Relaxed surfaces of Na3CN5 (Pm-3m)

Miller indices refer to the conventional cell with roughly a = 7.1 Å. A slab's termination, or an adsorbate's site, needn't be the most stable one. Unless it was free, the lattice is the bulk crystal's, which may come from another functional.

A (211) slab (12 C, 60 N and 36 Na atoms), relaxed in r2SCAN:
108
Lattice="10.1365 0 0 0 12.4146 0 0 0 26.5246" pbc="T T F"
N 3.306 11.389 6.158
N 3.937 12.022 6.788
Na 7.047 2.433 6.893
N 7.731 4.722 7.186
C 7.404 5.664 7.795
N 4.838 3.025 8.003
N 7.729 0.635 8.102
N 5.575 9.469 8.309
Na 9.965 0.355 8.635
Na 2.321 3.324 8.557
Na 9.395 3.738 8.571
Na 7.57 10.742 8.606
Na 5.341 0.617 8.781
N 4.904 3.89 8.789
Na 5.543 7.273 8.765
Na 0.277 6.965 8.971
N 8.162 1.82 9.094
C 5.116 10.255 9.125
N 1.893 1.116 9.283
N 4.946 4.766 9.581
N 0.983 4.77 9.708
N 8.678 8.592 9.651
N 1.737 8.789 9.871
N 4.706 11.084 9.958
C 7.434 1.83 10.12
C 2.557 1.502 10.248
N 7.816 8.061 10.239
Na 7.26 5.1 10.413
N 2.643 8.291 10.423
Na 2.443 11.258 10.354
N 9.788 5.098 10.482
N 10.05 11.388 10.74
Na 2.961 5.465 10.784
N 6.947 7.523 10.829
N 3.547 7.784 10.988
N 6.706 1.849 11.083
N 3.203 1.923 11.21
Na 0.623 2.938 11.417
C 9.962 5.867 11.476
N 10.109 12.199 11.583
Na 5.022 0.097 11.84
Na 10.032 9.138 11.783
Na 5.097 9.61 11.865
Na 4.993 3.125 12.062
N 0.039 0.597 12.438
N 10.097 6.611 12.415
N 6.804 4.748 12.778
N 3.285 11.21 12.932
Na 7.761 0.877 13.057
N 7.689 4.048 13.114
N 3.503 4.923 13.072
N 6.631 11.167 13.067
Na 7.503 7.252 13.222
C 2.426 10.365 13.204
Na 2.435 1.024 13.303
C 7.495 10.326 13.321
N 2.621 4.228 13.411
N 8.571 3.354 13.453
Na 2.693 7.4 13.467
N 1.563 9.524 13.458
N 8.354 9.481 13.592
N 1.736 3.528 13.746
N 5.028 1.665 14.109
N 5.107 7.679 14.087
Na 10.061 5.152 14.463
Na 10.09 8.179 14.685
Na 0.029 11.081 14.66
Na 4.964 11.553 14.742
N 5.041 8.492 14.941
C 4.894 2.409 15.049
Na 5.692 5.339 15.108
N 8.271 6.353 15.315
N 1.638 6.428 15.442
N 8.615 0.493 15.536
N 1.879 0.754 15.696
Na 8.029 2.811 15.741
N 4.982 9.303 15.785
N 4.72 3.179 16.042
Na 2.192 3.176 16.112
N 7.711 12.4 16.101
Na 7.511 9.433 16.171
N 2.748 0.216 16.285
C 7.625 6.774 16.277
C 2.366 6.446 16.404
N 9.774 9.607 16.567
N 6.806 11.902 16.654
N 6.052 3.507 16.817
N 10.014 3.511 16.943
N 3.61 12.099 16.873
N 6.961 7.16 17.242
N 3.093 6.456 17.431
C 0.047 10.436 17.4
Na 5.345 1.311 17.554
N 9.972 4.387 17.735
Na 0.273 7.659 17.744
Na 0.475 1.004 17.76
Na 4.896 7.922 17.889
Na 2.501 9.949 17.919
Na 4.326 4.539 17.954
Na 7.39 4.953 17.967
N 0.507 11.222 18.216
N 2.66 7.642 18.423
N 9.906 5.252 18.522
C 2.336 2.612 18.729
N 2.663 3.554 19.339
Na 1.979 5.844 19.632
N 9.005 8.669 19.737
N 8.375 9.302 20.366
